Relaxed surfaces of Zn5O4F2 (Pmn21)

Miller indices refer to the conventional cell with roughly a = 3.2 Å, b = 17.1 Å, c = 4.7 Å. A slab's termination, or an adsorbate's site, needn't be the most stable one. Unless it was free, the lattice is the bulk crystal's, which may come from another functional.

A (010) slab (4 F, 8 O and 10 Zn atoms), relaxed in r2SCAN:
22
Lattice="3.2054 0 0 0 4.641 0 0 0 30.2202" pbc="T T F"
F 0 1.525 6.873
Zn 1.603 2.258 7.716
F 0 3.602 8.197
O 1.603 1.408 9.513
Zn 0 0.318 9.614
Zn 1.603 2.596 11.095
O 0 3.74 11.152
Zn 0 0.275 12.739
O 1.603 1.429 12.703
Zn 1.603 2.591 14.3
O 0 3.746 14.325
Zn 0 0.271 15.92
O 1.603 1.425 15.896
Zn 1.603 2.596 17.481
O 0 3.75 17.517
Zn 0 0.275 19.125
O 1.603 1.42 19.068
Zn 1.603 2.638 20.606
O 0 3.728 20.707
F 1.603 1.282 22.023
Zn 0 4.578 22.504
F 1.603 3.845 23.347
